Relaxed structures: amorphous In43Zn30Ge14Sn13 oxide

A learned potential made each cell by melting and quenching, and DFT then relaxed it at 0 K.

A cell of the glass, with its volume free (Ge6In18O61Sn5Zn12), relaxed in r2SCAN+rVV10:
102
Lattice="10.8538 0 0 0 10.8538 0 0 0 10.8538" pbc="T T T"
Ge 0.935 8.337 0.451
O 0.644 10.164 0.53
In 10.155 5.69 0.55
O 8.401 9.729 0.65
O 4.802 6.803 0.797
Zn 5.091 0.702 0.9
In 4.784 3.682 0.931
In 8.888 0.804 0.972
Sn 1.339 2.918 1.001
O 8.678 4.343 0.963
In 2.849 6.196 1.025
Ge 5.757 8.242 1.314
O 2.466 8.281 1.335
O 10.408 2.107 1.421
O 10.368 7.691 1.391
Zn 7.226 5.494 1.462
O 2.86 4.14 1.566
O 7.276 7.415 1.791
O 5.724 9.972 1.848
O 1.932 1.385 2.213
O 0.437 4.527 2.336
O 4.681 1.976 2.35
Zn 0.76 10.747 2.38
O 7.726 1.899 2.53
In 8.868 8.699 2.505
O 5.789 4.624 2.607
In 9.342 3.426 2.763
O 9.758 10.63 3.046
O 4.873 7.981 3.104
O 2.722 6.239 3.246
O 8.773 5.388 3.41
Zn 4.826 6.063 3.493
Zn 2.798 8.414 3.454
O 1.102 9.245 3.562
In 6.079 2.785 3.676
Ge 1.499 5.035 3.667
In 2.97 1.6 3.922
O 7.542 9.544 3.97
Sn 5.578 9.746 3.996
O 3.756 10.456 4.163
In 8.387 0.772 4.308
O 9.553 2.506 4.635
O 2.097 3.678 4.565
O 9.329 7.886 4.678
O 0.462 5.959 4.831
Ge 9.511 6.147 4.758
O 6.317 0.75 4.913
In 0.102 10.024 5.108
O 4.344 2.53 5.176
O 4.813 5.596 5.356
O 1.638 0.685 5.535
O 6.929 3.295 5.572
O 2.953 8.262 5.644
O 5.788 8.618 5.785
In 7.875 8.782 6.094
Zn 3.097 10.218 6.08
O 9.119 10.565 6.078
O 8.797 5.409 6.21
Zn 8.942 3.32 6.303
In 3.377 4.136 6.255
Zn 1.323 7.039 6.368
Zn 6.446 4.897 6.455
Sn 5.624 1.778 6.583
Sn 4.44 7.243 6.573
O 0.446 8.741 6.76
Zn 1.109 1.788 7.095
O 2.802 5.992 7.165
O 4.503 0.177 7.316
O 10.098 2.184 7.54
O 5.94 6.259 7.649
O 4.93 3.379 7.687
O 8.477 7.618 7.677
O 7.139 1.847 7.827
O 2.124 3.314 7.768
O 0.086 5.995 7.791
In 8.747 0.6 8.077
Ge 9.183 6.032 8.09
O 1.48 0.12 8.248
O 7.175 9.89 8.227
Ge 0.522 9.482 8.328
O 4.217 8.145 8.39
O 8.566 4.349 8.456
Sn 5.269 9.769 8.79
In 1.657 5.192 8.9
O 9.815 9.896 8.982
Zn 3.671 2.941 9.145
Zn 9.981 3.084 9.292
In 7.03 3.183 9.506
O 1.465 8.63 9.528
In 5.202 6.383 9.578
In 8.265 8.576 9.729
O 3.523 5.035 9.916
O 9.087 6.634 9.851
O 8.628 1.778 9.982
In 2.244 0.018 10.231
O 0.423 4.019 10.314
O 6.173 8.407 10.287
O 4.24 10.466 10.328
O 2.451 2.055 10.406
O 5.369 2.199 10.418
O 6.251 4.812 10.582
O 1.144 6.486 10.728

A cell of the glass, with its volume free (Ge5In16O58Sn6Zn12), relaxed in r2SCAN+rVV10:
97
Lattice="10.7901 0 0 0 10.7901 0 0 0 10.7901" pbc="T T T"
Ge 9.86 3.191 0.081
In 0.474 6.031 0.165
O 8.665 9.479 0.486
In 5.407 6.378 0.59
O 6.125 10.287 0.632
In 2.212 1.016 0.723
O 8.752 1.907 0.816
In 10.041 0.195 0.95
O 1.039 9.85 0.902
O 5.915 4.184 1.046
O 7.344 7.263 1.118
O 9.802 4.591 1.207
In 4.225 9.494 1.314
O 10.201 7.395 1.382
In 6.848 1.485 1.485
O 1.852 6.369 1.693
Sn 7.41 9.175 2.054
Sn 1.11 8.247 2.185
O 3.504 0.574 2.278
In 8.997 6.133 2.554
O 4.908 6.065 2.676
O 2.985 8.61 2.74
O 0.074 0.756 2.808
Ge 5.612 4.267 2.836
O 5.614 8.848 2.89
O 7.668 0.148 2.993
Zn 2.884 5.528 3.035
O 3.891 3.819 3.137
O 6.105 2.482 3.208
O 8.148 7.941 3.543
O 7.003 5.055 3.743
In 4 1.842 3.779
O 0.434 8.069 4.009
In 6.172 7.147 4.073
In 3.987 9.496 4.316
Ge 10.377 1.33 4.356
O 8.715 2.071 4.491
O 9.61 5.664 4.481
O 0.301 2.926 4.734
O 5.184 0.369 4.759
Sn 7.085 0.95 4.896
O 2.265 5.531 4.922
Zn 9.348 3.868 5.053
Zn 0.505 6.442 5.255
O 2.441 10.29 5.328
Zn 8.924 7.812 5.413
O 4.76 7.94 5.422
Zn 0.775 9.32 5.46
O 10.517 0.154 5.629
O 3.236 2.289 5.629
Zn 7.078 5.179 5.837
Zn 3.672 6.395 5.867
O 7.206 7.139 6.033
In 1.658 3.604 6.135
O 7.483 10.173 6.209
O 6.505 2.344 6.309
O 5.196 5.051 6.321
O 10.497 7.935 6.475
O 8.391 4.241 6.885
Zn 6.066 8.655 6.912
In 4.631 3.069 6.973
O 0.501 5.212 6.978
In 2.861 0.404 7.113
O 8.936 1.386 7.391
Zn 10.776 0.651 7.626
O 1.342 1.953 7.65
O 2.941 4.167 7.81
O 3.598 6.965 7.751
Ge 8.197 10.508 7.878
O 1.666 9.709 8.025
Sn 7.572 2.673 8.061
O 4.729 9.636 8.05
Zn 2.011 5.847 8.192
O 4.182 1.486 8.27
In 9.709 5.094 8.29
In 5.179 5.747 8.35
Zn 0.108 8.405 8.35
O 7.366 8.975 8.504
O 9.769 10.046 8.589
O 5.849 3.641 8.795
O 7.057 0.796 8.856
In 3.095 8.585 9.102
Zn 1.905 3.051 9.172
O 9.601 6.873 9.358
O 1.411 7.213 9.429
Sn 5.227 0.231 9.488
O 8.742 3.56 9.475
O 6.662 6.469 9.536
O 0.38 4.272 9.78
Sn 8.031 7.873 10.022
O 4.18 5.136 10.141
O 3.439 10.504 10.355
Ge 4.758 3.466 10.478
O 3.06 2.831 10.725
O 4.306 7.967 10.717
O 0.352 1.83 10.784
O 5.492 1.869 10.766

A cell of the glass, with its volume free (Ge6In18O61Sn5Zn12), relaxed in r2SCAN+rVV10:
102
Lattice="10.9859 0 0 0 10.9859 0 0 0 10.9859" pbc="T T T"
O 3.276 0.856 0.101
Zn 0.941 8.672 0.162
Zn 6.232 3.069 0.338
Ge 9.775 0.21 0.367
O 1.545 2.89 0.363
In 7.249 8.624 0.434
O 6.422 1.189 0.54
In 8.191 5.391 0.526
O 4.326 3.724 0.552
O 0.514 10.644 0.594
In 2.78 5.287 1.037
Zn 4.059 8.281 1.065
O 5.34 9.655 1.116
Zn 0.171 3.876 1.309
O 0.734 5.946 1.461
In 3.143 2.28 1.71
O 7.104 4.078 1.8
O 4.213 6.539 1.753
O 7.184 6.85 1.763
O 9.315 0.865 1.912
O 1.356 8.488 2.079
In 6.07 0.189 2.343
Zn 5.775 5.554 2.426
Zn 0.995 10.393 2.526
O 7.731 9.547 2.566
O 2.433 4.028 2.735
Zn 8.435 2.957 2.777
Ge 0.515 7.097 2.827
O 10.282 3.38 2.883
O 1.847 1.103 2.952
O 4.726 1.933 3.118
Zn 7.905 7.682 3.32
O 7.345 1.376 3.523
O 9.905 7.338 3.501
Sn 8.86 10.845 3.694
O 10.727 10.144 3.927
O 4.853 10.502 3.888
O 5.114 4.62 4.247
O 1.522 6.541 4.183
O 5.444 7.697 4.269
In 3.176 0.646 4.446
In 0.198 2.505 4.468
Sn 5.991 2.728 4.504
O 7.699 3.862 4.46
In 2.928 4.937 4.479
Ge 4.663 9.092 4.894
O 7.782 6.526 4.996
O 2.896 9.357 5.054
O 9.599 1.182 5.19
O 8.276 9.896 5.416
O 1.426 1.133 5.66
O 9.985 3.805 5.748
Ge 8.492 4.888 5.703
In 5.74 6.164 5.696
O 1.513 3.884 5.752
In 9.246 7.969 5.835
O 4.012 2.005 5.852
In 1.895 7.681 5.935
O 3.615 6.206 5.994
In 0.107 10.597 6.017
O 6.639 1.823 6.172
O 0.145 8.604 6.396
O 5.342 9.716 6.399
O 9.741 6.006 6.552
Ge 0.165 4.815 6.761
Sn 8.393 0.804 6.865
Zn 2.294 2.406 6.852
O 7.124 4.799 6.927
In 5.094 0.782 7.208
O 1.299 6.096 7.359
O 5.679 7.203 7.579
O 8.371 8.222 7.745
O 9.896 10.773 7.706
O 2.856 8.228 7.802
Sn 6.569 9.003 7.88
O 8.54 2.428 7.988
O 6.958 10.969 8.044
Zn 6.77 3.064 8.219
In 3.357 6.259 8.173
O 10.924 4.173 8.392
O 4.787 4.864 8.565
O 4.04 10.61 8.62
O 2.209 2.307 8.701
In 6.729 5.86 8.798
Zn 9.79 9.129 8.842
O 5.251 2.058 8.925
Ge 2.749 9.49 8.988
O 1.318 10.499 8.961
Zn 9.581 3.134 9.401
In 3.714 3.392 9.582
In 0.311 5.835 9.636
O 10.913 7.829 9.801
O 6.007 9.096 9.767
O 7.242 4.128 9.942
O 2.39 5.443 9.954
Sn 1.423 1.158 10.205
O 10.326 1.492 10.243
O 7.82 6.936 10.172
In 5.18 0.082 10.32
O 2.861 8.679 10.557
O 8.895 9.857 10.649
O 9.967 4.559 10.841

A cell of the glass, with its volume free (Ge6In18O62Sn5Zn13), relaxed in r2SCAN+rVV10:
104
Lattice="10.9666 0 0 0 10.9666 0 0 0 10.9666" pbc="T T T"
O 6.533 4.59 0.005
In 10.681 1.627 0.197
O 3.58 7.072 0.432
O 5.254 0.482 0.458
O 0.406 3.506 0.641
O 5.499 8.796 0.834
O 1.674 1.1 1.008
O 3.964 2.777 1.13
O 8.181 10.664 1.078
In 9.991 9.136 1.166
Sn 3.551 8.867 1.416
O 1.403 8.811 1.468
O 10.176 7.027 1.577
O 6.952 2.137 1.829
Sn 8.207 6.61 1.803
In 2.074 3.079 1.887
Zn 6.628 4.107 2.049
Zn 10.171 4.118 2.046
O 6.198 6.305 1.99
In 1.26 6.687 1.973
Zn 6.829 9.425 2.024
In 5.041 1.18 2.458
O 8.482 4.785 2.475
O 10.128 2.162 2.572
O 3.54 10.506 2.595
O 8.301 8.364 2.773
O 10.33 10.347 2.838
In 1.425 10.764 2.807
In 8.541 0.786 2.895
O 1.184 4.712 2.853
O 3.363 7.549 3.123
Zn 4.882 6.405 3.379
O 6.587 10.846 3.402
O 5.19 4.416 3.612
O 1.769 1.799 3.733
O 0.664 7.18 4.001
Zn 9.966 8.167 3.962
O 4.564 1.848 4.335
In 10.775 2.403 4.605
Zn 1.055 5.258 4.766
O 8.767 1.549 4.913
O 1.469 10.072 4.868
Ge 3.003 2.102 5.039
In 2.312 8.135 4.962
Zn 6.262 10.643 5.24
O 10.412 4.298 5.294
Ge 5.591 4.491 5.314
O 7.292 3.927 5.445
O 8.709 6.924 5.409
O 9.501 9.502 5.379
O 2.326 3.657 5.496
O 5.384 6.246 5.497
O 6.714 8.963 6.012
Ge 7.724 2.301 6.076
O 2.196 6.253 6.181
Ge 8.385 8.435 6.242
O 3.857 8.824 6.195
O 0.367 1.378 6.32
Sn 0.193 10.261 6.443
O 6.439 1.196 6.457
In 8.979 5.159 6.474
O 3.193 1.232 6.574
O 4.838 3.772 6.748
O 0.622 8.275 6.775
In 5.359 7.664 7.029
Zn 3.079 4.553 7.061
Zn 3.304 10.196 7.35
O 8.591 2.924 7.5
Ge 1.159 6.778 7.572
O 9.649 10.83 7.674
In 4.943 1.834 7.847
Zn 10.025 1.704 7.9
O 10.566 5.931 7.92
Zn 1.81 1.662 7.983
O 8.434 8.234 7.972
O 1.51 10.561 8.098
O 7.695 5.392 8.165
O 1.977 5.178 8.503
O 4.463 10.954 8.672
O 2.146 7.611 8.904
O 5.431 7.883 9.021
O 0.375 2.393 9.101
O 3.327 2.483 9.181
In 9.041 6.726 9.333
In 8.957 9.843 9.299
O 6.212 2.497 9.446
Sn 7.775 3.855 9.521
O 7.13 10.643 9.513
O 4.312 5.38 9.646
In 0.379 4.415 9.697
Zn 5.418 9.666 9.821
In 1.213 9.354 9.856
Ge 2.812 6.258 9.968
O 10.31 8.295 10.009
O 9.386 4.852 10.242
O 8.719 2.166 10.358
Zn 4.712 3.652 10.452
In 3.371 0.935 10.612
O 3.08 9.821 10.615
O 10.569 10.643 10.613
In 5.715 6.707 10.806
Sn 7.089 1.102 10.923
O 7.79 7.325 10.917
O 1.414 5.814 10.96

A cell of the glass, with its volume free (Ge6In18O61Sn5Zn12), relaxed in r2SCAN+rVV10:
102
Lattice="11.0462 0 0 0 11.0462 0 0 0 11.0462" pbc="T T T"
O 5.449 4.703 0.027
Zn 2.463 5.736 0.069
O 3.057 7.672 0.057
O 8.24 2.734 0.197
O 2.807 3.782 0.197
Zn 5.137 7.871 0.221
O 5.248 9.918 0.312
O 0.569 1.975 0.415
In 9.698 1.283 0.692
Ge 8.187 6.681 0.72
O 7.076 8.033 0.739
O 10.996 10.26 0.708
O 8.02 11.025 0.972
In 6.705 1.751 1.11
O 9.792 7.354 1.064
In 1.124 3.564 1.59
O 1.71 5.685 1.836
Sn 4.058 10.788 1.764
O 7.747 5.64 2.045
O 4.795 6.91 1.965
O 10.345 4.524 2.099
In 5.732 5.053 2.071
In 2.76 7.466 2.369
O 5.75 0.488 2.503
O 3.03 1.22 2.544
O 6.646 3.203 2.527
Zn 0.032 9.831 2.725
O 9.288 1.754 2.791
In 10.824 6.417 2.755
O 0.906 8.146 2.927
O 3.72 9.253 2.935
In 8.668 3.785 3.026
In 7.566 10.525 2.991
O 1.329 2.999 3.542
Zn 5.307 8.111 3.463
O 4.692 4.409 3.739
O 0.634 0.245 3.867
Ge 1.957 1.37 3.887
O 9.421 9.944 3.856
O 6.87 8.849 4.007
Zn 6.149 3.001 4.393
O 9.327 6.826 4.397
O 3.946 7.031 4.571
O 7.595 0.766 4.712
In 9.803 0.94 4.739
O 0.716 5.801 4.841
O 7.766 4.085 4.876
Ge 4.327 5.355 5.149
In 8.48 8.6 5.301
O 2.436 1.721 5.53
In 1.154 3.765 5.489
Ge 10.475 6.58 5.722
Zn 2.952 8.178 5.717
O 5.401 1.897 5.761
O 10.533 2.548 5.881
O 2.992 4.602 5.931
Ge 6.537 0.447 6.089
O 2.175 9.808 6.074
O 5.157 10.323 6.256
O 5.536 5.094 6.381
Zn 7.566 5.255 6.405
O 10.457 8.228 6.405
O 7.593 9.922 6.733
In 3.327 0.364 6.811
O 9.989 0.081 6.88
O 9.841 5.545 6.997
O 7.45 7.286 7.017
O 3.063 7.137 7.323
In 0.53 9.847 7.283
O 7.307 1.36 7.491
In 5.691 2.994 7.52
O 1.195 3.908 7.649
In 5.901 8.776 7.688
Zn 2.947 5.083 7.801
In 10.857 2.095 7.916
O 1.407 0.681 8.235
O 4.38 1.378 8.289
O 7.127 4.304 8.284
Sn 8.488 10.922 8.316
Zn 8.64 7.262 8.538
O 3.91 9.648 8.55
Sn 0.051 5.236 8.633
O 4.326 4.082 8.803
Sn 2.897 7.964 9.11
O 1.156 9.128 9.238
O 6.569 10.388 9.164
O 10.148 3.65 9.27
Zn 6.054 5.653 9.26
O 1.879 5.977 9.315
O 10.368 6.915 9.315
O 5.184 7.39 9.255
O 8.881 9.162 9.386
O 9.836 0.832 9.488
Sn 4.694 0.056 9.746
Zn 8.306 3.915 9.785
O 7.961 5.979 10.15
In 1.164 0.307 10.31
Ge 4.327 3.48 10.468
In 10.588 8.578 10.568
O 5.128 1.911 10.77
Zn 7.382 9.648 10.827
O 3.074 0.094 11.015

A cell of the glass, with its volume free (Ge5In18O61Sn6Zn12), relaxed in r2SCAN+rVV10:
102
Lattice="10.8866 0 0 0 10.8866 0 0 0 10.8866" pbc="T T T"
Zn 4.672 2.13 0.018
O 0.177 3.194 0.05
O 6.153 3.387 0.071
O 8.139 8.285 0.183
O 2.961 3.113 0.433
In 6.164 7.615 0.436
O 9.321 5.603 0.641
O 10.811 8.028 0.7
O 0.371 0.773 0.918
In 3.216 5.186 1.061
O 7.446 0.551 1.257
O 4.042 0.724 1.252
O 1.223 5.671 1.537
O 4.436 6.807 1.545
Sn 10.505 4.321 1.629
O 2.152 8.981 1.571
O 6.82 5.919 1.717
O 5.574 9.147 1.746
In 2.14 1.697 1.848
O 8.868 3.158 2.016
In 6.867 3.684 1.996
In 9.298 1.032 2.125
Sn 0.994 7.535 2.353
In 5.798 0.167 2.508
O 4.51 4.441 2.57
In 3.885 8.587 2.737
O 9.542 9.932 2.659
O 0.826 3.088 2.768
Ge 5.564 5.896 2.967
O 6.168 2.101 3.303
O 2.599 7.086 3.527
O 10.086 4.952 3.66
O 2.986 1.9 3.847
Zn 4.482 3.123 4.007
O 6.604 4.766 4.032
O 10.851 7.838 3.959
O 4.215 10.288 3.951
O 9.12 1.565 4.13
Ge 8.605 9.533 4.066
Zn 8.901 3.506 4.221
O 5.126 7.15 4.231
O 8.115 7.849 4.213
O 7.05 10.395 4.184
O 1.307 10.766 4.31
Ge 2.961 0.342 4.716
In 0.999 4.029 4.65
O 2.909 4.733 5.036
Zn 10.631 0.829 5.109
In 9.591 6.561 5.051
In 7.143 1.344 5.192
Zn 0.728 9.078 5.292
Sn 3.328 6.767 5.408
Zn 6.665 7.433 5.457
O 9.475 10.106 5.535
O 5.197 2.748 5.767
O 2.602 8.605 5.798
O 0.354 2.523 5.999
O 8.175 3.055 6.03
In 6.502 4.377 6.241
O 10.86 5.281 6.219
O 7.897 5.941 6.207
O 3.212 0.621 6.488
O 4.874 5.827 6.65
O 10.472 7.895 6.666
O 6.002 0.403 6.783
Zn 3.337 4.477 6.957
O 0.737 10.504 7.066
O 7.091 8.178 7.167
Zn 1.499 1.455 7.262
O 2.496 6.292 7.274
In 10.01 3.693 7.439
Sn 4.748 1.841 7.533
In 9.812 9.657 7.697
In 2.519 9.527 7.761
O 2.974 2.896 7.932
Sn 0.59 6.66 7.908
O 4.406 8.688 7.956
Sn 6.157 9.693 8.012
O 5.919 3.454 8.198
In 7.804 6.462 8.254
O 8.029 10.375 8.412
Zn 4.238 6.803 8.45
O 8.455 4.459 8.58
O 0.35 2.13 8.693
O 0.439 4.916 8.789
O 1.354 8.183 8.974
O 9.604 7.233 9.072
O 5.018 1.037 9.315
Zn 7.565 3.063 9.541
O 6.068 6.46 9.487
In 1.836 3.688 9.606
Zn 5.337 4.64 9.661
O 2.583 10.557 9.655
O 3.485 5.313 9.805
O 10.274 10.515 9.784
O 5.983 9.492 10.038
Ge 10.519 1.518 10.219
O 8.768 1.713 10.197
Zn 4.301 10.405 10.501
In 8.02 10.408 10.485
In 1.081 9.571 10.674
Ge 9.475 7.176 10.86
